Relaxed structures: In0.625Ga0.375Sb/In0.4375Al0.5625As0.5625Sb0.4375 on In0.25Al0.75Sb(001)

Each layer is strained to the substrate's lattice, and an alloy is one quasirandom cell.

A superlattice of the two layers (Al15As14Ga7In26Sb34), relaxed in r2SCAN:
96
Lattice="8.8459 0 0 0 8.8459 0 0 0 36.9419" pbc="T T T"
In 8.834 0.066 0.739
Ga 4.428 4.418 0.729
In 4.424 8.831 0.734
In 8.841 4.358 0.852
Sb 2.208 0.015 2.443
Sb 2.346 4.401 2.37
Sb 6.499 4.426 2.365
Sb 6.629 8.839 2.441
In 2.279 2.236 4.14
In 6.573 2.238 4.086
In 2.253 6.604 4.1
In 6.597 6.603 4.095
Sb 8.822 2.309 5.741
Sb 8.834 6.535 5.752
Sb 4.455 2.199 5.898
Sb 4.441 6.644 5.866
In 8.803 0.002 7.346
Ga 8.803 4.419 7.331
Ga 4.456 4.429 7.352
Ga 4.465 8.836 7.382
Sb 2.202 4.424 8.755
Sb 6.632 4.426 8.92
Sb 2.307 8.844 8.872
Sb 6.538 8.843 9.036
Ga 6.599 2.248 10.492
In 2.245 2.252 10.498
In 2.246 6.593 10.503
Ga 6.599 6.598 10.497
Sb 8.751 2.206 12.028
Sb 8.751 6.643 12.028
Sb 4.517 2.321 12.138
Sb 4.519 6.527 12.147
In 4.465 0.006 13.725
In 8.802 0.001 13.747
In 8.819 4.426 13.714
Ga 4.475 4.419 13.754
Sb 2.301 4.429 15.284
Sb 2.223 0 15.388
Sb 6.567 4.416 15.368
Sb 6.622 0.011 15.48
In 2.238 2.251 17.048
In 6.625 2.255 17.131
In 2.259 6.602 17.059
In 6.601 6.597 17.099
Sb 0.012 6.67 18.734
Sb 0.033 2.185 18.782
Sb 4.404 2.274 18.818
Sb 4.425 6.587 18.838
Al 4.439 0.019 20.216
Al 8.838 8.831 20.27
Al 4.423 4.419 20.418
In 0.006 4.451 20.448
Sb 2.25 8.769 21.722
Sb 6.604 0.019 21.775
As 6.505 4.405 21.819
As 2.35 4.494 21.813
Al 6.489 6.516 23.147
Al 6.582 2.332 23.23
Al 2.394 6.538 23.202
In 2.282 2.276 23.291
Sb 8.842 6.591 24.444
As 8.716 2.274 24.52
As 4.469 6.594 24.63
As 4.578 2.246 24.723
Al 4.556 8.829 25.907
In 8.697 0.081 25.99
Al 4.473 4.433 26.025
In 8.807 4.362 26.118
Sb 2.326 0.036 27.349
As 2.353 4.385 27.361
As 6.497 4.497 27.486
As 6.478 8.775 27.469
Al 6.549 6.627 28.793
In 6.487 2.224 28.933
In 2.276 6.538 28.889
In 2.379 2.306 28.991
Sb 8.721 6.679 30.344
Sb 8.841 2.164 30.476
Sb 4.541 6.599 30.53
As 4.45 2.274 30.632
Al 4.454 0.109 31.854
Al 8.799 8.804 31.946
Al 4.47 4.343 32.042
In 8.782 4.464 32.074
As 2.329 4.491 33.348
Sb 2.249 8.754 33.332
Sb 6.578 0.024 33.469
As 6.502 4.384 33.517
Al 2.376 6.498 34.786
Al 6.475 6.509 34.823
In 2.234 2.299 34.851
Al 6.595 2.321 34.93
Sb 0.013 6.582 36.096
As 8.751 2.26 36.2
As 4.414 6.511 36.242
As 4.499 2.316 36.303
